Relaxed structures: Y4As2S3

In Y4As2S3, one Y atom in 12 (10-fold site) was replaced by Sr, La or Hf. All runs used one cell of 27 atoms, in which the atoms and the lattice relaxed.

Y4As2S3 (P-6m2), relaxed in PBEsol (VASP):
{"group": "P-6m2", "cell": {"a": 8.165, "c": 3.841}, "sites": [["As", "1a", 0, 0, 0], ["As", "1c", "1/3", "2/3", 0], ["S", "3k", 0.4027, 0.2014, 0.5], ["Y", "1e", "2/3", "1/3", 0], ["Y", "3k", 0.1623, 0.3245, 0.5]]}

Sr substituting for Y (10-fold site) in Y4As2S3 (P-6m2), 1 in 12, relaxed in PBEsol (VASP):
27
Lattice="4.1552 -7.1588 -3.8077 -8.2773 0.0191 -3.8077 4.1216 7.1388 -3.8066" pbc="T T T"
Y -1.991 -1.138 -9.524
Y 2.018 -1.131 -9.515
Y 0.004 2.306 -9.52
As -3.963 -2.46 -7.682
Y -0.001 -4.718 -7.64
As 4.11 -2.374 -7.615
As 0.004 -0.003 -7.615
As 8.233 0.015 -7.584
Y 4.085 2.359 -7.589
As 0.148 4.661 -7.548
S -1.636 -5.7 -5.738
S 1.619 -5.694 -5.711
S -0.004 -2.873 -5.684
Sr -6.14 -1.215 -5.711
Y -1.996 -1.157 -5.709
Y 1.987 -1.183 -5.715
S -2.52 1.44 -5.73
S 2.469 1.371 -5.686
S 5.769 1.442 -5.691
S -5.821 1.566 -5.71
Y -0.011 2.292 -5.706
S 4.009 4.238 -5.712
S -4.109 4.334 -5.736
As -0.052 0.02 -3.837
Y 4.097 2.394 -3.807
Y -2.011 -1.127 -1.899
Y -0.029 2.305 -1.908

La substituting for Y (10-fold site) in Y4As2S3 (P-6m2), 1 in 12, relaxed in PBEsol (VASP):
27
Lattice="4.1272 -7.1052 -3.8534 -8.2169 0.0217 -3.8534 4.0895 7.0833 -3.853" pbc="T T T"
Y -1.983 -1.128 -9.636
Y 2.001 -1.143 -9.605
Y 0.015 2.279 -9.634
Y 0.02 -4.689 -7.716
As -4 -2.4 -7.746
As 4.079 -2.356 -7.707
As 0.004 -0.003 -7.707
As 8.194 -0.006 -7.696
Y 4.071 2.327 -7.697
As 0.078 4.663 -7.667
S -1.603 -5.663 -5.813
S 1.619 -5.657 -5.78
La -6.142 -1.176 -5.78
Y -1.967 -1.153 -5.779
Y 1.99 -1.162 -5.808
S -2.509 1.424 -5.788
S 2.465 1.397 -5.754
S 5.729 1.439 -5.772
S -5.767 1.533 -5.773
Y -0.015 2.281 -5.778
S 4.006 4.206 -5.786
S -4.105 4.271 -5.806
S 0.014 -2.864 -5.747
As -0.026 0.012 -3.864
Y 4.091 2.36 -3.853
Y -2.016 -1.129 -1.924
Y -0.031 2.31 -1.93

Hf substituting for Y (10-fold site) in Y4As2S3 (P-6m2), 1 in 12, relaxed in PBEsol (VASP):
27
Lattice="4.0424 -7.0372 -3.8071 -8.1156 -0.0178 -3.8071 4.0713 7.0517 -3.8031" pbc="T T T"
Y -1.994 -1.159 -9.513
Y 1.953 -1.171 -9.533
Y 0.004 2.302 -9.514
As -0.006 0 -7.612
Y -4.011 2.313 -7.612
S -1.616 -5.65 -5.68
S 1.634 -5.647 -5.71
S 0.011 -2.832 -5.74
Y -1.994 -1.159 -5.709
Y 1.988 -1.11 -5.691
S -5.638 1.289 -5.719
S -2.428 1.398 -5.676
S 5.689 1.417 -5.74
S 2.47 1.484 -5.721
Y 0.004 2.302 -5.71
S -4.095 4.152 -5.695
S 4.178 4.251 -5.697
As -4.21 -2.28 -3.881
Y 0.028 -4.673 -3.83
As -8.08 -0.043 -3.839
As 0.039 -0.02 -3.774
Y -4.055 2.294 -3.783
As 0.032 4.682 -3.804
As 3.912 -2.252 -3.732
Y -1.97 -1.173 -1.905
Hf 1.87 -1.08 -1.903
Y 0.03 2.292 -1.901
